Relaxed structures from a DFT study of Al(N(CH3)2)(acac) adsorbed on Al/Sc-terminated Al3Sc(111)

They can include metastable forms and reference structures, such as a clean host or a free molecule. Learned potentials proposed many of the starting structures, and made any amorphous part.

A slab (Al85C7H13NO2Sc28), relaxed in rev-vdW-DF2 with the first 56 atoms held:
136
Lattice="15.3199 0 0 -7.66 13.2674 0 0 0 25" pbc="T T F"
Sc 0 0 6
Al 7.66 0 6
Al 2.736 0.948 6
Al 10.396 0.948 6
Sc 5.471 1.895 6
Al 13.131 1.895 6
Al 0.547 2.843 6
Al 8.207 2.843 6
Al 3.283 3.791 6
Sc 10.943 3.791 6
Al -1.641 4.738 6
Al 6.019 4.738 6
Sc 1.094 5.686 6
Al 8.754 5.686 6
Al -3.83 6.634 6
Al 3.83 6.634 6
Al -1.094 7.581 6
Sc 6.566 7.581 6
Al 1.641 8.529 6
Al 9.301 8.529 6
Sc -3.283 9.477 6
Al 4.377 9.477 6
Al -0.547 10.424 6
Al 7.113 10.424 6
Al -5.471 11.372 6
Sc 2.189 11.372 6
Al -2.736 12.32 6
Al 4.924 12.32 6
Al 6.019 0.316 8.364
Al 13.678 0.316 8.364
Al 1.094 1.264 8.364
Sc 8.754 1.264 8.364
Al 3.83 2.211 8.364
Al 11.49 2.211 8.364
Sc -1.094 3.159 8.364
Al 6.566 3.159 8.364
Al 1.641 4.107 8.364
Al 9.301 4.107 8.364
Sc 4.377 5.054 8.364
Al 12.037 5.054 8.364
Al -0.547 6.002 8.364
Al 7.113 6.002 8.364
Al 2.189 6.95 8.364
Sc 9.848 6.95 8.364
Al -2.736 7.897 8.364
Al 4.924 7.897 8.364
Sc 0 8.845 8.364
Al 7.66 8.845 8.364
Al -4.924 9.793 8.364
Al 2.736 9.793 8.364
Al -2.189 10.74 8.364
Sc 5.471 10.74 8.364
Al 0.547 11.688 8.364
Al 8.207 11.688 8.364
Sc -4.377 12.636 8.364
Al 3.283 12.636 8.364
Sc 12.035 0.635 10.725
Sc 2.189 2.531 10.715
Sc 7.668 4.447 10.71
Sc -2.186 6.304 10.7
Sc 3.278 8.217 10.726
Al 1.096 10.097 10.739
Sc 8.744 10.11 10.707
Al 1.639 12.969 10.75
Al 4.377 0.657 10.774
Al -0.557 1.603 10.771
Al 7.126 1.591 10.813
Al 9.83 2.509 10.774
Al 4.929 3.499 10.8
Al 12.624 3.466 10.774
Al -0.018 4.394 10.773
Al 2.776 5.367 10.777
Al 10.392 5.414 10.777
Al 5.45 6.305 10.779
Al 0.537 7.287 10.773
Al 8.251 7.271 10.781
Al -4.374 8.204 10.793
Al -1.62 9.142 10.794
Al 6.005 9.191 10.774
Al -3.846 11.057 10.783
Al 3.868 11.05 10.777
Sc -1.108 11.987 10.797
Al 6.541 11.985 10.774
Al -5.978 12.944 10.781
Sc 15.303 0.003 13.06
Al 7.747 0.108 13.115
Sc 10.964 3.806 13.058
Sc 1.102 5.678 13.058
Sc 6.567 7.6 13.066
Sc 2.175 11.371 13.061
Al 2.708 0.938 13.161
Al 10.401 0.962 13.248
Al 8.273 2.895 13.184
Al 3.282 3.858 13.215
Al 6.004 4.801 13.208
Al 11.485 6.63 13.231
Al -1.066 7.519 13.182
Al 1.616 8.53 13.222
Al 9.302 8.506 13.226
Sc -3.232 9.474 13.175
Al -5.501 11.377 13.181
Al -2.893 12.367 13.232
Sc 5.483 1.946 13.285
Al 13.143 1.917 13.26
Al 0.53 2.848 13.262
Al -1.628 4.719 13.258
Al 8.78 5.724 13.261
Al 3.832 6.641 13.269
Al 4.379 9.502 13.276
Al -0.555 10.344 13.264
Al 7.091 10.437 13.253
Al 4.917 12.301 13.264
C -1.883 10.612 15.102
O -2.367 11.994 15.064
H -3.936 9.701 15.237
Al 6.455 0.117 15.366
N 5.471 1.672 15.699
C -2.947 9.756 15.77
C -0.565 10.463 15.79
H 3.598 0.688 15.948
H -0.212 9.43 15.851
H 7.254 2.816 15.964
H -2.586 8.735 15.951
H 3.559 2.448 16.235
H 5.746 3.714 16.264
C 4.164 1.532 16.368
C 6.24 2.733 16.384
C 0.171 11.393 16.483
O -0.158 12.689 16.603
H -3.222 10.214 16.736
H 2.288 11.624 16.687
H 1.703 9.968 17.042
C 1.47 11.036 17.138
H 4.29 1.36 17.455
H 6.329 2.521 17.467
H 1.439 11.308 18.205

A slab (Al85C7H13NO2Sc28), relaxed in rev-vdW-DF2 with the first 56 atoms held:
136
Lattice="15.3199 0 0 -7.66 13.2674 0 0 0 25" pbc="T T F"
Sc 0 0 6
Al 7.66 0 6
Al 2.736 0.948 6
Al 10.396 0.948 6
Sc 5.471 1.895 6
Al 13.131 1.895 6
Al 0.547 2.843 6
Al 8.207 2.843 6
Al 3.283 3.791 6
Sc 10.943 3.791 6
Al -1.641 4.738 6
Al 6.019 4.738 6
Sc 1.094 5.686 6
Al 8.754 5.686 6
Al -3.83 6.634 6
Al 3.83 6.634 6
Al -1.094 7.581 6
Sc 6.566 7.581 6
Al 1.641 8.529 6
Al 9.301 8.529 6
Sc -3.283 9.477 6
Al 4.377 9.477 6
Al -0.547 10.424 6
Al 7.113 10.424 6
Al -5.471 11.372 6
Sc 2.189 11.372 6
Al -2.736 12.32 6
Al 4.924 12.32 6
Al 6.019 0.316 8.364
Al 13.678 0.316 8.364
Al 1.094 1.264 8.364
Sc 8.754 1.264 8.364
Al 3.83 2.211 8.364
Al 11.49 2.211 8.364
Sc -1.094 3.159 8.364
Al 6.566 3.159 8.364
Al 1.641 4.107 8.364
Al 9.301 4.107 8.364
Sc 4.377 5.054 8.364
Al 12.037 5.054 8.364
Al -0.547 6.002 8.364
Al 7.113 6.002 8.364
Al 2.189 6.95 8.364
Sc 9.848 6.95 8.364
Al -2.736 7.897 8.364
Al 4.924 7.897 8.364
Sc 0 8.845 8.364
Al 7.66 8.845 8.364
Al -4.924 9.793 8.364
Al 2.736 9.793 8.364
Al -2.189 10.74 8.364
Sc 5.471 10.74 8.364
Al 0.547 11.688 8.364
Al 8.207 11.688 8.364
Sc -4.377 12.636 8.364
Al 3.283 12.636 8.364
Sc 2.207 2.537 10.71
Al 12.6 3.506 10.738
Sc 7.672 4.424 10.736
Sc -2.186 6.338 10.718
Sc 3.283 8.205 10.723
Al 6.003 9.165 10.748
Al 1.054 10.063 10.737
Sc 8.748 10.116 10.743
Al 3.801 11.031 10.688
Sc -1.088 12.008 10.736
Al 1.618 12.969 10.742
Al 4.359 0.603 10.792
Sc 12.012 0.639 10.819
Al -0.531 1.577 10.785
Al 7.158 1.575 10.791
Al 9.828 2.518 10.774
Al 4.932 3.498 10.777
Al -0.02 4.398 10.783
Al 2.778 5.365 10.772
Al 10.39 5.42 10.771
Al 5.455 6.283 10.773
Al 0.543 7.29 10.768
Al 8.239 7.269 10.777
Al -4.397 8.2 10.777
Al -1.613 9.162 10.771
Al -3.827 11.084 10.756
Al -6.021 12.963 10.793
Al 6.533 11.968 10.868
Al 13.299 2.186 13.042
Sc 10.965 3.825 13.05
Sc 6.576 7.562 13.047
Sc 2.143 11.325 12.984
Sc 5.495 1.9 13.072
Sc 1.123 5.699 13.058
Sc -3.264 9.478 13.062
Al -5.336 11.411 13.105
Al 4.79 12.113 13.07
Al 2.781 0.941 13.214
Al 8.259 2.821 13.245
Al 0.62 2.883 13.229
Al -1.611 4.838 13.242
Al 4.385 9.444 13.184
Al 7.703 0.004 13.26
Al 3.318 3.809 13.264
Al 6.019 4.739 13.279
Al 8.783 5.707 13.27
Al 3.851 6.612 13.268
Al -3.842 6.652 13.277
Al -1.06 7.614 13.256
Al 1.628 8.517 13.251
Al 9.302 8.513 13.281
Al -0.545 10.395 13.265
Al 7.163 10.353 13.319
Al -2.719 12.334 13.286
Sc 7.623 13.215 13.273
Al 10.378 0.896 13.561
O 5.718 12.592 14.651
C 6.862 11.748 15.119
Al 12.899 1.011 15.237
N 11.021 0.913 15.61
C 7.877 12.685 15.7
H 5.586 10.086 15.782
H 3.257 12.065 15.821
H -6.419 12.309 15.765
H 10.955 3.033 15.86
C 6.376 10.749 16.166
C 10.549 2.12 16.331
H 9.449 2.189 16.308
C 2.901 12.973 16.337
C -0.052 0.577 16.401
H 1.8 12.942 16.378
H 7.222 10.122 16.488
O 14.041 1.08 16.595
H 1.028 2.406 16.639
H 2.032 0.94 16.858
C 1.042 1.378 17.036
H 5.997 11.294 17.05
H 10.884 2.106 17.384
H 3.291 12.96 17.37
H 0.857 1.447 18.119

A slab (Al85C7H13NO2Sc28), relaxed in rev-vdW-DF2 with the first 56 atoms held:
136
Lattice="15.3199 0 0 -7.66 13.2674 0 0 0 25" pbc="T T F"
Sc 0 0 6
Al 7.66 0 6
Al 2.736 0.948 6
Al 10.396 0.948 6
Sc 5.471 1.895 6
Al 13.131 1.895 6
Al 0.547 2.843 6
Al 8.207 2.843 6
Al 3.283 3.791 6
Sc 10.943 3.791 6
Al -1.641 4.738 6
Al 6.019 4.738 6
Sc 1.094 5.686 6
Al 8.754 5.686 6
Al -3.83 6.634 6
Al 3.83 6.634 6
Al -1.094 7.581 6
Sc 6.566 7.581 6
Al 1.641 8.529 6
Al 9.301 8.529 6
Sc -3.283 9.477 6
Al 4.377 9.477 6
Al -0.547 10.424 6
Al 7.113 10.424 6
Al -5.471 11.372 6
Sc 2.189 11.372 6
Al -2.736 12.32 6
Al 4.924 12.32 6
Al 6.019 0.316 8.364
Al 13.678 0.316 8.364
Al 1.094 1.264 8.364
Sc 8.754 1.264 8.364
Al 3.83 2.211 8.364
Al 11.49 2.211 8.364
Sc -1.094 3.159 8.364
Al 6.566 3.159 8.364
Al 1.641 4.107 8.364
Al 9.301 4.107 8.364
Sc 4.377 5.054 8.364
Al 12.037 5.054 8.364
Al -0.547 6.002 8.364
Al 7.113 6.002 8.364
Al 2.189 6.95 8.364
Sc 9.848 6.95 8.364
Al -2.736 7.897 8.364
Al 4.924 7.897 8.364
Sc 0 8.845 8.364
Al 7.66 8.845 8.364
Al -4.924 9.793 8.364
Al 2.736 9.793 8.364
Al -2.189 10.74 8.364
Sc 5.471 10.74 8.364
Al 0.547 11.688 8.364
Al 8.207 11.688 8.364
Sc -4.377 12.636 8.364
Al 3.283 12.636 8.364
Sc 12.043 0.627 10.721
Sc 2.189 2.533 10.723
Sc 7.657 4.415 10.687
Sc -2.174 6.324 10.709
Sc 3.278 8.22 10.715
Sc 8.762 10.125 10.711
Sc -1.091 12.008 10.723
Al 4.359 0.614 10.777
Al -0.558 1.613 10.783
Al 7.146 1.568 10.767
Al 9.852 2.516 10.793
Al 4.911 3.509 10.774
Al 12.608 3.47 10.819
Al -0.021 4.4 10.784
Al 2.775 5.37 10.783
Al 10.418 5.376 10.753
Al 5.462 6.317 10.829
Al 0.541 7.296 10.775
Al 8.216 7.282 10.812
Al -4.395 8.192 10.767
Al -1.6 9.164 10.774
Al 6.021 9.16 10.832
Al 1.077 10.093 10.779
Al 3.875 11.048 10.79
Al -3.833 11.092 10.772
Al 6.547 11.98 10.783
Al -5.983 12.956 10.781
Al 1.636 12.987 10.781
Al 8.774 5.696 12.999
Sc 0 0.011 13.072
Sc 5.471 1.893 13.063
Al 8.2 2.81 13.145
Sc 1.093 5.691 13.069
Sc -3.27 9.488 13.059
Sc 2.189 11.381 13.07
Sc 10.918 3.819 13.209
Al -1.631 4.731 13.247
Al 5.996 4.707 13.209
Al 3.813 6.609 13.21
Al -3.832 6.663 13.164
Al -1.076 7.607 13.25
Al 9.358 8.547 13.206
Al 7.098 10.467 13.207
Al 7.674 0.021 13.258
Al 2.743 0.936 13.26
Al 10.381 0.955 13.257
Al 13.134 1.919 13.282
Al 0.528 2.854 13.26
Al 3.292 3.812 13.261
Al 1.627 8.544 13.259
Al 4.375 9.515 13.254
Al -0.538 10.414 13.259
Al -5.455 11.4 13.255
Al -2.747 12.331 13.263
Al 4.927 12.312 13.265
Sc 6.59 7.571 13.381
Al 8.178 6.156 15.444
N 6.81 7.392 15.78
H 5.332 5.873 16.023
H 8.141 9.037 16.032
H 8.016 1.904 16.129
C 10.405 4.265 16.12
H -2.974 7.014 16.138
H 11.233 3.559 16.226
O 8.033 4.522 16.249
O 9.77 6.561 16.245
C 9.093 3.756 16.279
C 10.698 5.642 16.273
H 4.754 7.529 16.336
H 6.425 9.414 16.338
H -2.497 5.329 16.531
C 5.614 6.845 16.454
C 7.207 8.642 16.459
H 9.749 1.714 16.55
C 8.858 2.338 16.69
C -3.259 6.103 16.686
H 5.796 6.707 17.538
H 7.362 8.476 17.542
H 8.577 2.332 17.758
H -3.294 6.364 17.758

A slab (Al85C7H13NO2Sc28), relaxed in rev-vdW-DF2 with the first 56 atoms held:
136
Lattice="15.3199 0 0 -7.66 13.2674 0 0 0 25" pbc="T T F"
Sc 0 0 6
Al 7.66 0 6
Al 2.736 0.948 6
Al 10.396 0.948 6
Sc 5.471 1.895 6
Al 13.131 1.895 6
Al 0.547 2.843 6
Al 8.207 2.843 6
Al 3.283 3.791 6
Sc 10.943 3.791 6
Al -1.641 4.738 6
Al 6.019 4.738 6
Sc 1.094 5.686 6
Al 8.754 5.686 6
Al -3.83 6.634 6
Al 3.83 6.634 6
Al -1.094 7.581 6
Sc 6.566 7.581 6
Al 1.641 8.529 6
Al 9.301 8.529 6
Sc -3.283 9.477 6
Al 4.377 9.477 6
Al -0.547 10.424 6
Al 7.113 10.424 6
Al -5.471 11.372 6
Sc 2.189 11.372 6
Al -2.736 12.32 6
Al 4.924 12.32 6
Al 6.019 0.316 8.364
Al 13.678 0.316 8.364
Al 1.094 1.264 8.364
Sc 8.754 1.264 8.364
Al 3.83 2.211 8.364
Al 11.49 2.211 8.364
Sc -1.094 3.159 8.364
Al 6.566 3.159 8.364
Al 1.641 4.107 8.364
Al 9.301 4.107 8.364
Sc 4.377 5.054 8.364
Al 12.037 5.054 8.364
Al -0.547 6.002 8.364
Al 7.113 6.002 8.364
Al 2.189 6.95 8.364
Sc 9.848 6.95 8.364
Al -2.736 7.897 8.364
Al 4.924 7.897 8.364
Sc 0 8.845 8.364
Al 7.66 8.845 8.364
Al -4.924 9.793 8.364
Al 2.736 9.793 8.364
Al -2.189 10.74 8.364
Sc 5.471 10.74 8.364
Al 0.547 11.688 8.364
Al 8.207 11.688 8.364
Sc -4.377 12.636 8.364
Al 3.283 12.636 8.364
Sc 12.04 0.642 10.739
Sc 2.185 2.518 10.706
Sc 7.66 4.428 10.736
Sc 8.755 10.109 10.732
Sc -1.091 12.011 10.725
Al 4.358 0.601 10.775
Al -0.56 1.61 10.777
Al 7.151 1.579 10.773
Al 9.825 2.51 10.763
Al 4.927 3.487 10.757
Al 12.618 3.462 10.763
Al 0.012 4.409 10.761
Al 2.79 5.362 10.783
Al 10.393 5.393 10.762
Sc -2.18 6.297 10.771
Al 5.468 6.302 10.754
Al 0.529 7.278 10.791
Al 8.255 7.263 10.78
Al -4.386 8.198 10.767
Sc 3.267 8.208 10.812
Al -1.616 9.169 10.754
Al 6.007 9.186 10.769
Al 1.075 10.112 10.75
Al -3.841 11.084 10.774
Al 3.866 11.061 10.765
Al 6.544 11.985 10.787
Al -5.984 12.942 10.78
Al 1.636 12.995 10.754
Sc 10.939 3.799 13.036
Sc 2.199 11.417 13.033
Sc 0.005 0.014 13.065
Sc 5.497 1.881 13.056
Al 0.508 2.857 13.15
Al 3.366 3.718 13.115
Sc 1.202 5.692 13.139
Sc 6.571 7.591 13.052
Sc -3.287 9.485 13.062
Al 5.998 4.759 13.247
Al 11.447 6.642 13.183
Al -1.079 7.627 13.159
Al 1.593 8.656 13.244
Al 4.441 9.531 13.207
Al -0.539 10.444 13.219
Al 7.683 0.03 13.251
Al 2.749 0.932 13.268
Al 10.368 0.973 13.256
Al 13.126 1.938 13.26
Al 8.217 2.839 13.268
Al 8.768 5.711 13.268
Al 3.869 6.606 13.335
Al 9.308 8.514 13.28
Al 7.111 10.443 13.275
Al -5.453 11.396 13.273
Al -2.75 12.321 13.26
Al 4.938 12.325 13.284
Al -1.664 4.676 13.689
O 1.31 5.774 15.238
C 2.532 6.525 15.253
Al -0.313 6.557 15.414
C 2.314 7.952 15.642
H 3.224 8.561 15.654
N -1.47 5.096 15.794
H 3.69 4.785 15.882
H -3.2 6.331 15.967
H 0.108 3.694 16.076
C 3.496 5.82 16.205
H 11.841 4.606 16.331
H 4.459 6.347 16.266
C 1.246 8.486 16.344
H -1.524 3.07 16.449
C -2.759 5.439 16.435
H 0.459 10.473 16.397
C -0.865 3.953 16.516
O 0.095 7.845 16.568
H 2.231 10.387 16.665
C 1.272 9.89 16.863
H 3.044 5.797 17.213
H -2.616 5.641 17.511
H -0.718 4.2 17.582
H 1.084 9.884 17.948
